Relaxed structures: KCaAs

One point defect at a time was put into KCaAs: K vacancy; As vacancy; K interstitial. The perfect cell has 24 atoms. Its lattice was held, and the atoms relaxed.

A neutral K vacancy in KCaAs (P4/nmm), 24-atom cell, spin-polarized, relaxed in r2SCAN (VASP):
{"group": "I4mm", "cell": {"a": 10.22, "c": 15.359}, "sites": [["As", "2a", 0, 0, 0.4038], ["As", "2a", 0, 0, 0.9043], ["As", "4b", 0, 0.5, 0.404], ["As", "8c", 0.2437, 0.2437, 0.5946], ["Ca", "8d", 0, 0.2455, 0.0046], ["Ca", "8d", 0, 0.2547, 0.4993], ["K", "2a", 0, 0, 0.69], ["K", "4b", 0, 0.5, 0.1891], ["K", "8c", 0.2418, 0.2418, 0.3084]]}

A neutral K vacancy in KCaAs (P4/nmm), 24-atom cell, spin-polarized, relaxed in PBEsol (Quantum ESPRESSO):
{"group": "I4mm", "cell": {"a": 10.116, "c": 15.189}, "sites": [["As", "2a", 0, 0, 0.4041], ["As", "2a", 0, 0, 0.9041], ["As", "4b", 0, 0.5, 0.4041], ["As", "8c", 0.2449, 0.2449, 0.5954], ["Ca", "8d", 0, 0.2463, 0.0038], ["Ca", "8d", 0, 0.2521, 0.4998], ["K", "2a", 0, 0, 0.6907], ["K", "4b", 0, 0.5, 0.1886], ["K", "8c", 0.2351, 0.2351, 0.308]]}

A neutral As vacancy in KCaAs (P4/nmm), 24-atom cell, spin-polarized, relaxed in r2SCAN (VASP):
{"group": "I4mm", "cell": {"a": 10.22, "c": 15.359}, "sites": [["As", "2a", 0, 0, 0.9033], ["As", "4b", 0, 0.5, 0.4053], ["As", "8c", 0.2487, 0.2487, 0.5948], ["Ca", "8d", 0, 0.2462, 0.4994], ["Ca", "8d", 0, 0.2502, 0.0022], ["K", "2a", 0, 0, 0.1985], ["K", "2a", 0, 0, 0.6861], ["K", "4b", 0, 0.5, 0.1886], ["K", "8c", 0.234, 0.234, 0.8089]]}

A neutral As vacancy in KCaAs (P4/nmm), 24-atom cell, spin-polarized, relaxed in PBEsol (Quantum ESPRESSO):
{"group": "I4mm", "cell": {"a": 10.116, "c": 15.189}, "sites": [["As", "2a", 0, 0, 0.9026], ["As", "4b", 0, 0.5, 0.4048], ["As", "8c", 0.2474, 0.2474, 0.5949], ["Ca", "8d", 0, 0.2473, 0.4981], ["Ca", "8d", 0, 0.2496, 0.0031], ["K", "2a", 0, 0, 0.2037], ["K", "2a", 0, 0, 0.6842], ["K", "4b", 0, 0.5, 0.1881], ["K", "8c", 0.2327, 0.2327, 0.8091]]}

A neutral K interstitial in KCaAs (P4/nmm), 24-atom cell, relaxed in r2SCAN (VASP):
{"group": "I-4m2", "cell": {"a": 10.22, "c": 15.359}, "sites": [["As", "8i", 0, 0.2496, 0.9026], ["As", "8i", 0, 0.2498, 0.4014], ["Ca", "2a", 0, 0, 0], ["Ca", "2b", 0, 0, 0.5], ["Ca", "4f", 0, 0.5, 0.0021], ["Ca", "8g", 0.25, 0.25, 0.5], ["K", "2c", 0, 0.5, 0.25], ["K", "8i", 0, 0.1939, 0.1897], ["K", "8i", 0, 0.2645, 0.6843]]}

A neutral K interstitial in KCaAs (P4/nmm), 24-atom cell, relaxed in PBEsol (Quantum ESPRESSO):
{"group": "I-4m2", "cell": {"a": 10.116, "c": 15.189}, "sites": [["As", "8i", 0, 0.2495, 0.4009], ["As", "8i", 0, 0.2499, 0.9025], ["Ca", "2a", 0, 0, 0], ["Ca", "2b", 0, 0, 0.5], ["Ca", "4f", 0, 0.5, 0.0025], ["Ca", "8g", 0.2499, 0.2499, 0.5], ["K", "2c", 0, 0.5, 0.25], ["K", "8i", 0, 0.1932, 0.1893], ["K", "8i", 0, 0.2642, 0.684]]}
